Relaxed structures from a DFT study of Mn substituting for Al at the Σ3 (112)[1-10] symmetric tilt grain boundary in CsCl-type NiAl

They can include metastable forms and reference structures, such as a clean host or a free molecule. Learned potentials proposed many of the starting structures, and made any amorphous part.

A periodic cell (Al63MnNi64, net moment 4.6 μB), relaxed in r2SCAN:
128
Lattice="11.455 0 0 0 11.455 0 0 0 11.455" pbc="T T T"
Ni 5.726 0.001 0.001
Ni 8.59 0 0.001
Ni 5.727 2.863 0.001
Ni 8.59 2.863 0.001
Ni 0 5.728 0.001
Ni 2.862 5.728 0.001
Ni 5.73 5.73 0
Ni 8.588 5.73 0
Ni 0 8.591 0.001
Ni 2.862 8.591 0.001
Ni 5.729 8.589 0
Ni 8.588 8.589 0
Mn 1.431 1.432 1.433
Al 4.277 1.432 1.432
Al 7.159 1.432 1.433
Al 10.04 1.431 1.433
Al 1.431 4.278 1.433
Al 4.299 4.299 1.433
Al 7.159 4.295 1.433
Al 10.019 4.3 1.433
Al 1.431 7.159 1.433
Al 4.294 7.159 1.432
Al 7.159 7.159 1.433
Al 10.023 7.16 1.433
Al 1.431 10.04 1.433
Al 4.298 10.019 1.433
Al 7.158 10.024 1.433
Al 10.018 10.02 1.433
Ni 5.727 0.001 2.864
Ni 8.59 0 2.864
Ni 2.881 2.881 2.883
Ni 5.727 2.863 2.864
Ni 8.591 2.863 2.864
Ni 11.436 2.883 2.884
Ni 0 5.728 2.864
Ni 2.862 5.728 2.864
Ni 5.729 5.73 2.865
Ni 8.588 5.73 2.865
Ni 0 8.591 2.864
Ni 2.862 8.591 2.864
Ni 5.729 8.589 2.865
Ni 8.587 8.589 2.865
Ni 2.881 11.436 2.882
Ni 11.435 11.436 2.883
Al 1.431 1.432 4.279
Al 4.298 1.431 4.3
Al 7.159 1.432 4.296
Al 10.019 1.432 4.3
Al 1.431 4.299 4.3
Al 4.299 4.3 4.3
Al 7.159 4.295 4.296
Al 10.018 4.3 4.301
Al 1.431 7.159 4.296
Al 4.295 7.159 4.296
Al 7.159 7.159 4.298
Al 10.022 7.16 4.296
Al 1.431 10.019 4.3
Al 4.299 10.019 4.301
Al 7.158 10.023 4.296
Al 10.018 10.019 4.3
Ni 0 0.001 5.728
Ni 2.862 0.001 5.728
Ni 5.729 0 5.731
Ni 8.588 0 5.731
Ni 0 2.863 5.728
Ni 2.862 2.863 5.728
Ni 5.729 2.864 5.731
Ni 8.588 2.864 5.731
Ni 2.863 5.73 5.731
Ni 5.727 5.727 5.728
Ni 8.59 5.727 5.729
Ni 11.454 5.73 5.731
Ni -0.001 8.589 5.731
Ni 2.863 8.589 5.731
Ni 5.726 8.591 5.728
Ni 8.59 8.591 5.729
Al 1.431 1.432 7.16
Al 4.294 1.431 7.16
Al 7.158 1.432 7.16
Al 10.023 1.432 7.16
Al 1.431 4.295 7.16
Al 4.295 4.295 7.16
Al 7.159 4.298 7.16
Al 10.022 4.295 7.16
Al 1.431 7.159 7.16
Al 4.297 7.159 7.16
Al 7.159 7.159 7.16
Al 10.02 7.159 7.16
Al 1.431 10.024 7.16
Al 4.295 10.024 7.16
Al 7.158 10.021 7.16
Al 10.023 10.023 7.16
Ni 0 0.001 8.592
Ni 2.862 0.001 8.592
Ni 5.729 0 8.59
Ni 8.588 -0.001 8.589
Ni 0 2.863 8.592
Ni 2.862 2.863 8.592
Ni 5.729 2.864 8.589
Ni 8.588 2.864 8.59
Ni 2.863 5.73 8.59
Ni 5.727 5.727 8.592
Ni 8.59 5.728 8.592
Ni 11.454 5.73 8.59
Ni -0.001 8.589 8.589
Ni 2.863 8.589 8.589
Ni 5.727 8.591 8.592
Ni 8.59 8.591 8.592
Al 1.431 1.432 10.042
Al 4.298 1.432 10.02
Al 7.158 1.432 10.024
Al 10.019 1.432 10.02
Al 1.431 4.299 10.02
Al 4.299 4.3 10.02
Al 7.159 4.295 10.024
Al 10.018 4.299 10.02
Al 1.431 7.159 10.024
Al 4.295 7.159 10.024
Al 7.158 7.159 10.022
Al 10.022 7.159 10.024
Al 1.431 10.019 10.02
Al 4.299 10.019 10.02
Al 7.158 10.023 10.024
Al 10.018 10.019 10.02
Ni 2.882 2.882 11.437
Ni 11.436 2.883 11.438
Ni 2.881 11.436 11.437
Ni 11.436 11.437 11.437

A periodic cell (Al87MnNi88, net moment 4.5 μB), relaxed in r2SCAN with the first 24 atoms held:
176
Lattice="8.0999 4.9602 0 -8.0999 4.9602 0 0 0 25.9508" pbc="T T T"
Al -1.013 0.835 0
Ni -5.063 3.319 0
Ni -1.013 3.319 0
Ni 3.037 3.319 0
Al -5.063 5.794 0
Al -1.012 5.795 0
Al 3.037 5.795 0
Ni -1.012 8.279 0
Al -3.038 2.48 1.306
Al 1.012 2.48 1.306
Ni -7.088 4.926 1.26
Ni -3.038 4.926 1.26
Ni 1.012 4.926 1.26
Ni 5.063 4.926 1.26
Al -3.037 7.44 1.306
Al 1.012 7.44 1.306
Al -3.038 2.48 24.645
Al 1.012 2.48 24.645
Al -3.037 7.44 24.645
Al 1.012 7.44 24.645
Ni -7.088 4.926 24.691
Ni -3.038 4.926 24.691
Ni 1.012 4.926 24.691
Ni 5.063 4.926 24.691
Ni -1.013 1.649 2.353
Al -5.063 4.139 2.383
Al -1.013 4.139 2.384
Al 3.037 4.139 2.383
Ni -5.063 6.609 2.353
Ni -1.013 6.609 2.354
Ni 3.037 6.609 2.353
Al -1.013 9.1 2.384
Al 1.011 0.833 3.561
Ni -3.037 3.33 3.58
Ni 1.012 3.33 3.58
Ni 5.062 3.33 3.581
Al -3.038 5.793 3.559
Al 1.012 5.793 3.56
Al 5.063 5.793 3.561
Ni 1.013 8.29 3.581
Al -1.013 2.493 4.725
Al 3.036 2.493 4.724
Ni -5.063 4.977 4.732
Ni -1.013 4.979 4.733
Ni 3.036 4.978 4.732
Ni 7.087 4.977 4.736
Al -1.013 7.454 4.725
Al 3.038 7.453 4.724
Ni 1.012 1.679 5.883
Al -3.036 4.152 5.909
Al 1.011 4.152 5.91
Al 5.062 4.152 5.91
Ni -3.038 6.639 5.879
Ni 1.013 6.639 5.879
Ni 5.063 6.639 5.883
Al 1.012 9.112 5.909
Al -1.013 0.83 7.066
Ni -5.06 3.305 7.086
Ni -1.013 3.303 7.093
Ni 3.034 3.305 7.087
Al -5.063 5.792 7.062
Al -1.013 5.793 7.061
Al 3.037 5.793 7.062
Ni -1.013 8.267 7.094
Al -3.038 2.491 8.246
Al 1.012 2.491 8.246
Ni -7.087 4.965 8.242
Ni -3.036 4.969 8.242
Ni 1.01 4.97 8.243
Ni 5.062 4.965 8.242
Al -3.039 7.451 8.242
Al 1.014 7.451 8.241
Ni -1.013 1.652 9.391
Al -5.055 4.157 9.408
Al -1.013 4.153 9.41
Al 3.03 4.157 9.409
Ni -5.061 6.619 9.39
Ni -1.013 6.617 9.381
Ni 3.034 6.619 9.39
Al -1.013 9.102 9.433
Al 1.016 0.849 10.585
Ni -3.039 3.341 10.613
Ni 1.014 3.34 10.613
Ni 5.041 3.345 10.591
Al -3.024 5.821 10.604
Al 0.998 5.821 10.604
Al 5.058 5.809 10.586
Ni 1.034 8.306 10.59
Al -1.013 2.513 11.663
Al 3.034 2.502 11.668
Ni -5.061 5.014 11.712
Ni -1.013 4.991 11.714
Ni 3.036 5.014 11.712
Ni 7.088 5.059 11.714
Mn -1.013 7.477 11.734
Al 3.039 7.462 11.668
Ni 1.008 1.643 12.97
Al -3.038 4.127 12.974
Al 1.012 4.127 12.974
Al 5.064 4.118 12.959
Ni -3.087 6.587 13.002
Ni 1.058 6.587 13.001
Ni 5.062 6.604 12.971
Al 1.01 9.078 12.959
Ni -5.065 4.985 14.231
Ni -1.014 4.977 14.233
Ni 3.038 4.985 14.231
Ni 7.086 4.955 14.212
Al -1.014 2.456 14.276
Al 3.026 2.472 14.283
Al -1.014 7.412 14.273
Al 3.046 7.433 14.283
Ni -3.032 3.303 15.328
Ni 1.005 3.303 15.328
Ni 5.056 3.307 15.325
Ni 1.017 8.267 15.324
Al 1.008 0.812 15.353
Al -3.04 5.773 15.366
Al 1.013 5.773 15.366
Al 5.065 5.772 15.353
Al -5.062 4.125 16.535
Al -1.013 4.121 16.536
Al 3.036 4.125 16.535
Al -1.013 9.079 16.528
Ni -1.014 1.622 16.556
Ni -5.068 6.589 16.559
Ni -1.014 6.585 16.559
Ni 3.041 6.589 16.558
Al -3.036 2.465 17.7
Al 1.009 2.465 17.7
Ni -7.091 4.941 17.706
Ni -3.037 4.94 17.711
Ni 1.012 4.94 17.711
Ni 5.065 4.941 17.706
Al -3.039 7.426 17.699
Al 1.013 7.426 17.699
Al -1.013 0.812 18.884
Ni -5.062 3.284 18.856
Ni -1.013 3.286 18.863
Ni 3.036 3.284 18.856
Al -5.065 5.772 18.885
Al -1.013 5.773 18.886
Al 3.038 5.772 18.885
Ni -1.013 8.245 18.855
Al -3.039 4.135 20.041
Al 1.013 4.135 20.041
Al 5.062 4.135 20.038
Al 1.012 9.095 20.038
Ni 1.011 1.663 20.068
Ni -3.039 6.623 20.067
Ni 1.012 6.623 20.067
Ni 5.062 6.623 20.068
Al -1.013 2.48 21.226
Al 3.037 2.48 21.224
Ni -5.064 4.965 21.215
Ni -1.013 4.965 21.215
Ni 3.037 4.965 21.215
Ni 7.087 4.965 21.213
Al -1.013 7.441 21.224
Al 3.037 7.441 21.224
Al 1.012 0.824 22.39
Ni -3.038 3.321 22.369
Ni 1.013 3.321 22.369
Ni 5.062 3.321 22.368
Al -3.038 5.785 22.39
Al 1.012 5.785 22.389
Al 5.062 5.784 22.39
Ni 1.012 8.281 22.368
Ni -1.013 1.645 23.598
Al -5.063 4.135 23.567
Al -1.013 4.135 23.567
Al 3.037 4.135 23.567
Ni -5.063 6.605 23.598
Ni -1.012 6.604 23.596
Ni 3.037 6.605 23.597
Al -1.013 9.095 23.566

A periodic cell (Al87MnNi88, net moment 4.6 μB), relaxed in r2SCAN with the first 24 atoms held:
176
Lattice="8.0999 4.9602 0 -8.0999 4.9602 0 0 0 25.9508" pbc="T T T"
Al -1.013 0.835 0
Ni -5.063 3.319 0
Ni -1.013 3.319 0
Ni 3.037 3.319 0
Al -5.063 5.794 0
Al -1.012 5.795 0
Al 3.037 5.795 0
Ni -1.012 8.279 0
Al -3.038 2.48 1.306
Al 1.012 2.48 1.306
Ni -7.088 4.926 1.26
Ni -3.038 4.926 1.26
Ni 1.012 4.926 1.26
Ni 5.063 4.926 1.26
Al -3.037 7.44 1.306
Al 1.012 7.44 1.306
Al -3.038 2.48 24.645
Al 1.012 2.48 24.645
Al -3.037 7.44 24.645
Al 1.012 7.44 24.645
Ni -7.088 4.926 24.691
Ni -3.038 4.926 24.691
Ni 1.012 4.926 24.691
Ni 5.063 4.926 24.691
Ni -1.014 1.646 2.352
Al -5.063 4.137 2.382
Al -1.013 4.137 2.382
Al 3.038 4.137 2.384
Ni -5.063 6.607 2.353
Ni -1.013 6.606 2.354
Ni 3.037 6.607 2.352
Al -1.013 9.097 2.384
Al 1.01 0.828 3.56
Ni -3.038 3.326 3.579
Ni 1.012 3.325 3.581
Ni 5.062 3.325 3.582
Al -3.038 5.789 3.562
Al 1.014 5.788 3.56
Al 5.062 5.788 3.561
Ni 1.013 8.286 3.581
Al -1.014 2.487 4.724
Al 3.037 2.487 4.726
Ni -5.065 4.971 4.73
Ni -1.012 4.971 4.73
Ni 3.038 4.97 4.736
Ni 7.085 4.97 4.736
Al -1.013 7.447 4.726
Al 3.039 7.447 4.724
Ni 1.009 1.673 5.878
Al -3.038 4.142 5.905
Al 1.012 4.144 5.909
Al 5.062 4.14 5.914
Ni -3.038 6.631 5.887
Ni 1.015 6.633 5.878
Ni 5.062 6.628 5.882
Al 1.012 9.104 5.909
Al -1.014 0.822 7.064
Ni -5.061 3.296 7.092
Ni -1.015 3.296 7.092
Ni 3.036 3.295 7.093
Al -5.066 5.783 7.058
Al -1.01 5.783 7.058
Al 3.038 5.782 7.063
Ni -1.012 8.255 7.093
Al -3.038 2.475 8.245
Al 1.002 2.484 8.246
Ni -3.038 4.948 8.221
Ni 5.062 4.947 8.244
Ni -7.087 4.958 8.238
Ni 1.011 4.958 8.239
Al 1.022 7.445 8.245
Al -3.038 7.426 8.268
Ni -1.016 1.643 9.392
Al -5.052 4.147 9.421
Al -1.024 4.147 9.421
Al 3.033 4.139 9.413
Ni -5.097 6.61 9.376
Ni -0.979 6.611 9.375
Ni 3.039 6.603 9.392
Al -1.009 9.099 9.413
Al 1.005 0.824 10.59
Ni -3.038 3.285 10.621
Ni 1.017 3.313 10.623
Ni 5.062 3.354 10.618
Mn -3.038 5.79 10.605
Al 1.019 5.785 10.591
Al 5.062 5.79 10.593
Ni 1.007 8.273 10.623
Al -1.009 2.477 11.671
Al 3.053 2.466 11.662
Ni -5.094 4.978 11.73
Ni -0.982 4.979 11.729
Ni 3.039 4.992 11.718
Ni 7.085 4.991 11.718
Al -1.03 7.426 11.662
Al 3.032 7.437 11.671
Ni 1.011 1.641 12.975
Al -3.038 4.141 12.96
Al 1.02 4.124 12.98
Al 5.061 4.135 12.979
Ni -3.04 6.617 13.013
Ni 1.009 6.601 12.976
Ni 5.06 6.611 12.977
Al 1.003 9.084 12.981
Ni -5.061 5.006 14.238
Ni -1.017 5.007 14.237
Ni 3.036 5.005 14.237
Ni 7.085 5.004 14.236
Al -1.013 2.492 14.281
Al 3.032 2.493 14.283
Al -1.011 7.452 14.283
Al 3.035 7.452 14.281
Ni -3.039 3.327 15.324
Ni 1.011 3.32 15.336
Ni 5.061 3.324 15.33
Ni 1.011 8.28 15.336
Al 1.011 0.83 15.361
Al -3.039 5.793 15.369
Al 1.011 5.79 15.361
Al 5.061 5.796 15.36
Al -5.063 4.141 16.538
Al -1.015 4.141 16.538
Al 3.037 4.141 16.538
Al -1.014 9.101 16.538
Ni -1.013 1.644 16.558
Ni -5.066 6.604 16.561
Ni -1.012 6.604 16.561
Ni 3.035 6.604 16.558
Al -3.038 2.483 17.701
Al 1.011 2.481 17.705
Ni -7.088 4.957 17.712
Ni -3.038 4.959 17.714
Ni 1.011 4.957 17.712
Ni 5.062 4.958 17.709
Al -3.038 7.443 17.703
Al 1.012 7.441 17.704
Al -1.014 0.825 18.887
Ni -5.062 3.297 18.86
Ni -1.013 3.298 18.86
Ni 3.037 3.297 18.86
Al -5.063 5.785 18.889
Al -1.013 5.785 18.888
Al 3.037 5.785 18.887
Ni -1.012 8.258 18.86
Al -3.038 4.146 20.042
Al 1.012 4.145 20.042
Al 5.062 4.146 20.04
Al 1.012 9.105 20.042
Ni 1.011 1.673 20.07
Ni -3.039 6.634 20.07
Ni 1.012 6.633 20.07
Ni 5.061 6.634 20.069
Al -1.013 2.488 21.226
Al 3.037 2.489 21.226
Ni -5.064 4.973 21.217
Ni -1.013 4.973 21.217
Ni 3.037 4.973 21.216
Ni 7.086 4.973 21.216
Al -1.013 7.449 21.226
Al 3.037 7.449 21.226
Al 1.012 0.829 22.391
Ni -3.038 3.326 22.37
Ni 1.012 3.326 22.37
Ni 5.062 3.326 22.369
Al -3.038 5.789 22.391
Al 1.012 5.789 22.391
Al 5.062 5.789 22.39
Ni 1.012 8.286 22.369
Ni -1.013 1.647 23.597
Al -5.063 4.137 23.568
Al -1.013 4.137 23.567
Al 3.037 4.137 23.567
Ni -5.063 6.607 23.598
Ni -1.012 6.607 23.597
Ni 3.037 6.607 23.597
Al -1.013 9.098 23.567

A periodic cell (Al87MnNi88, net moment 4.7 μB), relaxed in r2SCAN with the first 24 atoms held:
176
Lattice="8.0999 4.9602 0 -8.0999 4.9602 0 0 0 25.9508" pbc="T T T"
Al -1.013 0.835 0
Ni -5.063 3.319 0
Ni -1.013 3.319 0
Ni 3.037 3.319 0
Al -5.063 5.794 0
Al -1.012 5.795 0
Al 3.037 5.795 0
Ni -1.012 8.279 0
Al -3.038 2.48 1.306
Al 1.012 2.48 1.306
Ni -7.088 4.926 1.26
Ni -3.038 4.926 1.26
Ni 1.012 4.926 1.26
Ni 5.063 4.926 1.26
Al -3.037 7.44 1.306
Al 1.012 7.44 1.306
Al -3.038 2.48 24.645
Al 1.012 2.48 24.645
Al -3.037 7.44 24.645
Al 1.012 7.44 24.645
Ni -7.088 4.926 24.691
Ni -3.038 4.926 24.691
Ni 1.012 4.926 24.691
Ni 5.063 4.926 24.691
Ni -1.013 1.647 2.354
Al -5.062 4.138 2.383
Al -1.013 4.137 2.383
Al 3.037 4.138 2.383
Ni -5.063 6.608 2.353
Ni -1.013 6.607 2.352
Ni 3.037 6.608 2.353
Al -1.013 9.098 2.384
Al 1.012 0.831 3.561
Ni -3.037 3.327 3.581
Ni 1.011 3.327 3.581
Ni 5.061 3.328 3.578
Al -3.037 5.791 3.56
Al 1.011 5.791 3.56
Al 5.062 5.791 3.561
Ni 1.014 8.288 3.578
Al -1.013 2.486 4.728
Al 3.037 2.492 4.725
Ni -5.06 4.978 4.731
Ni -1.013 4.969 4.731
Ni 3.034 4.978 4.731
Ni 7.087 4.973 4.736
Al -1.013 7.448 4.718
Al 3.038 7.452 4.725
Ni 1.013 1.675 5.885
Al -3.038 4.148 5.909
Al 1.012 4.148 5.909
Al 5.059 4.149 5.906
Ni -3.037 6.638 5.881
Ni 1.011 6.638 5.882
Ni 5.062 6.636 5.885
Al 1.015 9.109 5.905
Al -1.013 0.817 7.079
Ni -5.064 3.304 7.092
Ni -1.013 3.296 7.09
Ni 3.039 3.305 7.092
Al -5.055 5.794 7.062
Al -1.013 5.783 7.058
Al 3.029 5.794 7.062
Ni -1.013 8.248 7.061
Al -3.041 2.489 8.248
Al 1.015 2.489 8.247
Ni -7.064 4.974 8.226
Ni -3.036 4.965 8.239
Ni 1.011 4.965 8.239
Ni 5.039 4.973 8.227
Al -3.025 7.458 8.258
Al 1 7.457 8.258
Ni -1.013 1.682 9.396
Al -5.058 4.142 9.414
Al -1.013 4.144 9.415
Al 3.033 4.142 9.414
Ni -5.062 6.606 9.394
Ni -1.013 6.575 9.388
Ni 3.036 6.606 9.394
Mn -1.013 9.105 9.419
Al 0.999 0.82 10.585
Ni -3.036 3.32 10.622
Ni 1.01 3.319 10.621
Ni 5.033 3.313 10.639
Al -3.04 5.79 10.593
Al 1.014 5.79 10.593
Al 5.074 5.781 10.584
Ni 1.041 8.274 10.638
Al -1.013 7.468 11.648
Al -1.013 2.502 11.675
Al 3.025 2.48 11.674
Ni -5.064 4.997 11.716
Ni -1.013 5.016 11.72
Ni 3.039 4.997 11.716
Al 3.048 7.44 11.674
Ni 7.087 5.023 11.756
Ni 1.011 1.647 12.976
Al -3.038 4.133 12.977
Al 1.012 4.132 12.977
Al 5.059 4.132 12.983
Ni -3.042 6.608 12.973
Ni 1.012 6.608 12.973
Ni 5.06 6.608 12.976
Al 1.015 9.092 12.983
Ni -5.063 5.001 14.236
Ni -1.014 4.991 14.236
Ni 3.035 5.001 14.236
Al -1.014 2.476 14.284
Al 3.035 2.485 14.285
Ni 7.087 4.991 14.253
Al -1.014 7.439 14.272
Al 3.037 7.445 14.284
Ni -3.038 3.317 15.33
Ni 1.01 3.317 15.331
Ni 5.062 3.315 15.332
Ni 1.01 8.275 15.332
Al 1.013 0.827 15.364
Al -3.037 5.787 15.359
Al 1.01 5.787 15.359
Al 5.06 5.787 15.363
Al -5.063 4.136 16.537
Al -1.013 4.133 16.537
Al 3.037 4.136 16.537
Al -1.013 9.091 16.543
Ni -1.014 1.634 16.561
Ni -5.062 6.599 16.559
Ni -1.014 6.597 16.556
Ni 3.034 6.599 16.559
Al -3.039 2.476 17.702
Al 1.012 2.476 17.702
Ni -7.087 4.951 17.714
Ni -3.038 4.951 17.71
Ni 1.012 4.951 17.71
Ni 5.061 4.952 17.713
Al -3.038 7.436 17.703
Al 1.011 7.436 17.703
Al -1.013 0.82 18.889
Ni -5.064 3.293 18.859
Ni -1.013 3.292 18.858
Ni 3.038 3.293 18.859
Al -5.062 5.781 18.887
Al -1.013 5.78 18.886
Al 3.036 5.781 18.887
Ni -1.013 8.251 18.862
Al -3.038 4.142 20.04
Al 1.012 4.142 20.04
Al 5.061 4.142 20.042
Al 1.012 9.102 20.042
Ni 1.012 1.67 20.07
Ni -3.038 6.63 20.07
Ni 1.011 6.63 20.07
Ni 5.061 6.63 20.07
Al -1.013 2.486 21.226
Al 3.037 2.486 21.226
Ni -5.063 4.97 21.216
Ni -1.014 4.97 21.216
Ni 3.036 4.971 21.217
Ni 7.086 4.97 21.217
Al -1.013 7.446 21.227
Al 3.037 7.446 21.226
Al 1.012 0.827 22.391
Ni -3.038 3.324 22.369
Ni 1.012 3.324 22.369
Ni 5.062 3.324 22.37
Al -3.038 5.787 22.391
Al 1.012 5.787 22.391
Al 5.062 5.787 22.391
Ni 1.012 8.284 22.37
Ni -1.013 1.646 23.597
Al -5.063 4.136 23.567
Al -1.013 4.136 23.567
Al 3.037 4.136 23.567
Ni -5.062 6.606 23.598
Ni -1.013 6.606 23.598
Ni 3.037 6.606 23.597
Al -1.013 9.097 23.567

A periodic cell (Al87MnNi88, net moment 4.8 μB), relaxed in r2SCAN with the first 24 atoms held:
176
Lattice="8.0999 4.9602 0 -8.0999 4.9602 0 0 0 25.9508" pbc="T T T"
Al -1.013 0.835 0
Ni -5.063 3.319 0
Ni -1.013 3.319 0
Ni 3.037 3.319 0
Al -5.063 5.794 0
Al -1.012 5.795 0
Al 3.037 5.795 0
Ni -1.012 8.279 0
Al -3.038 2.48 1.306
Al 1.012 2.48 1.306
Ni -7.088 4.926 1.26
Ni -3.038 4.926 1.26
Ni 1.012 4.926 1.26
Ni 5.063 4.926 1.26
Al -3.037 7.44 1.306
Al 1.012 7.44 1.306
Al -3.038 2.48 24.645
Al 1.012 2.48 24.645
Al -3.037 7.44 24.645
Al 1.012 7.44 24.645
Ni -7.088 4.926 24.691
Ni -3.038 4.926 24.691
Ni 1.012 4.926 24.691
Ni 5.063 4.926 24.691
Ni -1.013 1.647 2.353
Al -5.063 4.137 2.383
Al -1.013 4.137 2.383
Al 3.037 4.138 2.383
Ni -5.063 6.607 2.351
Ni -1.013 6.607 2.352
Ni 3.037 6.607 2.353
Al -1.012 9.098 2.383
Al 1.012 0.83 3.56
Ni -3.038 3.326 3.58
Ni 1.012 3.327 3.581
Ni 5.062 3.327 3.58
Al -3.038 5.789 3.558
Al 1.012 5.79 3.56
Al 5.062 5.789 3.561
Ni 1.013 8.287 3.581
Al -1.013 2.488 4.725
Al 3.037 2.488 4.722
Ni -5.062 4.972 4.733
Ni -1.014 4.972 4.732
Ni 3.036 4.973 4.733
Ni 7.088 4.973 4.733
Al -1.012 7.448 4.723
Al 3.038 7.448 4.725
Ni 1.012 1.674 5.881
Al -3.038 4.143 5.908
Al 1.01 4.146 5.909
Al 5.062 4.144 5.908
Ni -3.038 6.63 5.875
Ni 1.012 6.634 5.881
Ni 5.062 6.63 5.884
Al 1.014 9.106 5.909
Al -1.012 0.824 7.063
Ni -5.062 3.295 7.092
Ni -1.014 3.296 7.092
Ni 3.034 3.296 7.085
Al -5.062 5.784 7.061
Al -1.014 5.784 7.061
Al 3.037 5.784 7.063
Ni -1.009 8.257 7.085
Al 1.012 2.483 8.247
Ni -3.037 4.949 8.238
Ni -7.083 4.961 8.239
Ni 1.008 4.96 8.239
Ni 5.063 4.954 8.242
Al -3.038 7.434 8.228
Al 1.012 7.443 8.247
Al -3.038 2.475 8.25
Ni -1.012 1.646 9.391
Al -5.063 4.141 9.412
Al -1.012 4.141 9.412
Al 3.031 4.144 9.408
Ni -5.061 6.608 9.392
Ni -1.015 6.608 9.392
Ni 3.036 6.607 9.392
Al -1.006 9.105 9.408
Ni 5.062 3.31 10.547
Al 1.02 0.838 10.588
Ni -3.038 3.319 10.612
Ni 1.013 3.324 10.621
Al -3.038 5.787 10.583
Al 1.004 5.798 10.589
Al 5.062 5.776 10.611
Ni 1.011 8.284 10.621
Al -1.014 2.49 11.668
Al 3.056 2.501 11.674
Ni -5.061 5.005 11.713
Ni -1.014 5.005 11.713
Ni 3.012 5.008 11.711
Ni 7.112 5.01 11.711
Al 3.037 7.449 11.668
Al -1.032 7.461 11.674
Ni 1.012 1.648 12.973
Al -3.039 4.121 12.975
Al 1.005 4.132 12.975
Mn 5.061 4.096 12.975
Ni -3.039 6.558 12.974
Ni 1.008 6.609 12.974
Ni 5.061 6.624 12.974
Al 1.018 9.092 12.975
Ni -5.063 5.001 14.235
Ni -1.016 5.002 14.235
Ni 3.011 5.005 14.238
Ni 7.111 5.006 14.237
Al -1.014 2.487 14.282
Al 3.055 2.498 14.275
Al 3.036 7.447 14.281
Al -1.033 7.459 14.276
Ni -3.039 3.317 15.337
Ni 1.012 3.322 15.328
Al 5.062 5.775 15.339
Ni 1.01 8.282 15.328
Al 1.02 0.836 15.36
Ni 5.061 3.309 15.402
Al -3.039 5.785 15.366
Al 1.003 5.796 15.36
Al -5.064 4.14 16.537
Al -1.013 4.14 16.537
Al 3.03 4.143 16.542
Al -1.007 9.103 16.541
Ni -1.012 1.645 16.558
Ni -5.062 6.607 16.558
Ni -1.015 6.607 16.558
Ni 3.035 6.605 16.558
Al -3.038 2.474 17.699
Al 1.012 2.482 17.702
Ni -3.038 4.948 17.712
Ni -7.084 4.96 17.712
Ni 1.008 4.959 17.712
Ni 5.062 4.953 17.708
Al -3.038 7.433 17.721
Al 1.012 7.442 17.702
Al -1.012 0.823 18.887
Ni -5.062 3.294 18.858
Ni -1.014 3.295 18.858
Ni 3.033 3.296 18.865
Al -5.062 5.783 18.888
Al -1.014 5.783 18.889
Al 3.036 5.783 18.887
Ni -1.009 8.256 18.864
Al -3.038 4.141 20.042
Al 1.01 4.145 20.041
Al 5.062 4.143 20.042
Al 1.014 9.105 20.041
Ni 1.012 1.673 20.069
Ni -3.039 6.629 20.075
Ni 1.011 6.633 20.069
Ni 5.062 6.629 20.066
Al -1.014 2.487 21.225
Al 3.036 2.487 21.228
Ni -5.062 4.971 21.217
Ni -1.015 4.971 21.217
Ni 3.036 4.971 21.216
Ni 7.087 4.971 21.216
Al -1.012 7.447 21.228
Al 3.037 7.447 21.225
Al 1.012 0.829 22.39
Ni -3.038 3.325 22.37
Ni 1.011 3.326 22.369
Ni 5.062 3.325 22.37
Al -3.038 5.788 22.393
Al 1.012 5.789 22.39
Al 5.062 5.788 22.39
Ni 1.013 8.286 22.369
Ni -1.013 1.647 23.597
Al -5.063 4.137 23.567
Al -1.013 4.137 23.567
Al 3.037 4.137 23.568
Ni -5.063 6.607 23.599
Ni -1.012 6.607 23.599
Ni 3.037 6.607 23.597
Al -1.013 9.097 23.567
